Relaxed crystal structures

Nb4H7 (P-43m), relaxed in r2SCAN:
{"group": "P-43m", "cell": {"a": 4.515}, "sites": [["Nb", "4e", 0.2533, 0.2533, 0.2533], ["H", "1a", 0, 0, 0], ["H", "3c", 0, 0.5, 0.5], ["H", "3d", 0.5, 0, 0]]}

NbH2 (Fm-3m), relaxed in r2SCAN:
{"group": "Fm-3m", "cell": {"a": 4.547}, "sites": [["Nb", "4a", 0, 0, 0], ["H", "8c", 0.25, 0.25, 0.25]]}

NbH (Cccm), relaxed in r2SCAN:
{"group": "Cccm", "cell": {"a": 3.506, "b": 4.828, "c": 4.906}, "sites": [["Nb", "4e", 0.25, 0.25, 0], ["H", "4a", 0, 0, 0.25]]}

Nb2B2H (Pmmn), no spin, relaxed in r2SCAN:
{"group": "Pmmn", "origin": 2, "cell": {"a": 3.246, "b": 3.1, "c": 9.686}, "sites": [["Nb", "2a", 0.25, 0.25, 0.1313], ["Nb", "2b", 0.25, 0.75, 0.4032], ["B", "2a", 0.25, 0.25, 0.7718], ["B", "2b", 0.25, 0.75, 0.6776], ["H", "2b", 0.25, 0.75, 0.9989]]}

NbMoH2 (P-6m2), relaxed in r2SCAN:
{"group": "P-6m2", "cell": {"a": 2.912, "c": 5.108}, "sites": [["Nb", "1a", 0, 0, 0], ["Mo", "1d", "1/3", "2/3", 0.5], ["H", "2i", "2/3", "1/3", 0.2629]]}

NbMoH2 (Pmna), no spin, relaxed in r2SCAN:
{"group": "Pmna", "cell": {"a": 4.792, "b": 3.443, "c": 4.745}, "sites": [["Nb", "2a", 0, 0, 0], ["Mo", "2c", 0.5, 0.5, 0], ["H", "4g", 0.25, 0.2748, 0.25]]}

Nb3B2H3 (Pmmn), relaxed in r2SCAN:
{"group": "Pmmn", "origin": 2, "cell": {"a": 3.271, "b": 3.137, "c": 14.025}, "sites": [["Nb", "2a", 0.25, 0.25, 0.2481], ["Nb", "2b", 0.25, 0.75, 0.433], ["Nb", "2a", 0.25, 0.25, 0.9197], ["B", "2a", 0.25, 0.25, 0.6867], ["B", "2b", 0.25, 0.75, 0.6217], ["H", "2b", 0.25, 0.75, 0.0022], ["H", "2b", 0.25, 0.75, 0.1583], ["H", "2b", 0.25, 0.75, 0.8384]]}
